Relaxed structures: R-3m Ba3As2O8(01-12) on P4mm BaTiO3(110)

1 cell of Ba3As2O8(01-12) on 2 of BaTiO3(110), with [2-1-10] along [1-10]; the film is strained by +3.4% and −2.2% in the plane and −0.3% along its normal. The learned potential PET-MAD placed the film on the substrate, for up to three pairs of terminations. DFT then relaxed up to 6 Å on each side of the interface, with the rest of the substrate held and the rest of the film rigid, and the same atoms of each slab alone.

The interface (8 As, 26 Ba, 74 O and 14 Ti atoms), relaxed in r2SCAN+rVV10:
122
Lattice="0 5.6231 0 -8.0758 0 0 0 0 51.2" pbc="T T F"
O -6.103 1.396 6.531
O -2.065 1.396 6.531
Ba -4.04 5.618 7.552
Ba -0.002 5.618 7.552
O -4.111 2.929 7.714
O -0.073 2.929 7.714
Ti -6.017 2.592 7.795
Ti -1.979 2.592 7.795
O -6.12 4.353 9.037
O -2.082 4.353 9.037
O -6.091 1.456 9.201
O -2.053 1.456 9.201
Ti -5.972 5.542 10.507
Ti -1.935 5.542 10.507
O -4.129 5.612 10.505
O -0.091 5.612 10.505
Ba -8.06 2.79 10.551
Ba -4.022 2.79 10.551
O -6.101 1.406 11.933
O -2.063 1.406 11.933
O -6.101 4.217 11.933
O -2.063 4.217 11.933
Ba -8.063 0 13.339
Ba -4.025 0 13.339
Ti -5.989 2.812 13.339
O -4.123 2.812 13.339
Ti -1.951 2.812 13.339
O -0.085 2.812 13.339
O -6.101 1.406 14.745
O -2.063 1.406 14.745
O -6.101 4.217 14.745
O -2.063 4.217 14.745
Ti -5.989 0 16.151
O -4.123 0 16.151
Ti -1.951 0 16.151
O -0.085 0 16.151
Ba -8.063 2.812 16.151
Ba -4.025 2.812 16.151
O -6.101 1.406 17.556
O -2.063 1.406 17.556
O -6.101 4.217 17.556
O -2.063 4.217 17.556
Ba -8.063 0 18.962
Ba -4.025 0 18.962
Ti -5.989 2.812 18.962
O -4.123 2.812 18.962
Ti -1.951 2.812 18.962
O -0.085 2.812 18.962
O -2.069 1.446 20.342
O -6.11 1.455 20.362
O -6.101 4.242 20.398
O -2.063 4.239 20.397
Ba -4.029 2.827 21.74
O -4.154 0.036 21.78
O -0.081 0.027 21.759
Ba -8.059 2.824 21.752
Ti -5.998 5.591 21.787
Ti -1.907 5.581 21.79
O -2.063 1.485 23.082
O -6.091 1.473 23.172
O -6.123 4.399 23.275
O -2.1 4.392 23.258
Ti -1.94 2.682 24.43
Ti -6.029 2.751 24.466
O -0.102 2.986 24.471
Ba -4.043 0.03 24.615
O -4.103 2.948 24.577
Ba -8.019 0.078 25.101
O -2.063 1.602 25.838
O -6.24 1.84 25.946
O -5.093 4.844 26.838
Ba -4.127 2.262 27.445
O -7.743 5.008 27.607
As -6.15 4.989 28.168
Ba -0.21 2.198 29.012
O -2.523 3.629 28.97
O -5.852 0.755 29.091
O -2.548 0.834 29.053
O -5.915 3.646 29.181
As -2.338 5.02 29.909
O -0.808 5.002 30.631
Ba -4.147 2.19 30.969
O -3.569 4.977 31.092
O -7.134 2.197 31.494
Ba -6.502 4.999 31.682
O -1.79 2.162 32.067
As -0.236 2.181 32.722
O -4.751 0.829 33.371
O -4.806 3.558 33.396
Ba -2.409 4.998 33.548
O -0.009 0.81 33.706
O -0.072 3.539 33.728
As -4.586 2.186 34.38
O -3.056 2.127 35.104
Ba -6.38 4.996 35.405
O -5.789 2.215 35.583
O -1.226 4.964 36.011
Ba -0.635 2.183 36.193
O -3.96 5.039 36.502
As -2.427 4.992 37.217
O -6.997 0.747 37.892
O -6.941 3.641 37.867
Ba -4.6 2.186 38.043
O -2.262 0.728 38.224
O -2.199 3.622 38.201
As -6.776 4.998 38.875
O -5.239 5.014 39.563
Ba -0.523 2.179 39.948
O -7.974 4.979 40.086
O -3.457 2.192 40.543
Ba -2.871 4.994 40.628
O -6.189 2.19 41.005
As -4.667 2.186 41.752
O -1.211 0.783 42.445
O -1.196 3.576 42.459
Ba -6.825 4.998 42.498
O -4.47 0.749 42.632
O -4.474 3.617 42.644
As -0.946 2.174 43.437
O -7.418 2.153 43.898
Ba -2.818 4.989 44.157
O -2.124 2.177 44.651

The strained slab of R-3m Ba3As2O8(01-12) alone (8 As, 12 Ba and 32 O atoms), relaxed in r2SCAN+rVV10:
52
Lattice="0 5.6231 0 -8.0758 0 0 0 0 32" pbc="T T F"
O -4.944 5.147 7.146
Ba -4.266 2.271 7.629
O -7.688 5.471 7.828
As -6.132 5.155 8.344
O -2.593 3.578 9.146
O -2.638 0.819 9.178
O -6.015 3.665 9.2
Ba -0.254 2.097 9.339
O -5.776 0.8 9.46
As -2.41 5.005 10.042
O -0.871 5.03 10.757
Ba -4.178 2.183 11.18
O -3.602 4.962 11.266
O -7.143 2.207 11.729
Ba -6.529 4.996 11.843
O -1.804 2.159 12.24
As -0.27 2.182 12.932
O -4.784 0.831 13.582
O -4.84 3.56 13.606
Ba -2.442 4.999 13.758
O -0.042 0.812 13.916
O -0.105 3.541 13.938
As -4.619 2.188 14.59
O -3.09 2.129 15.314
Ba -6.413 4.997 15.615
O -5.822 2.216 15.793
O -1.259 4.965 16.221
Ba -0.668 2.184 16.403
O -3.994 5.04 16.712
As -2.46 4.994 17.427
O -7.03 0.748 18.102
O -6.975 3.642 18.077
Ba -4.633 2.188 18.253
O -2.296 0.729 18.434
O -2.232 3.624 18.411
As -6.809 4.999 19.085
O -5.272 5.016 19.773
Ba -0.556 2.181 20.158
O -8.008 4.98 20.296
O -3.49 2.194 20.753
Ba -2.905 4.996 20.838
O -6.222 2.192 21.215
As -4.7 2.188 21.962
O -1.244 0.785 22.655
O -1.23 3.578 22.669
Ba -6.858 4.999 22.708
O -4.503 0.75 22.842
O -4.507 3.618 22.854
As -0.979 2.175 23.646
O -7.451 2.155 24.108
Ba -2.851 4.991 24.367
O -2.157 2.178 24.861
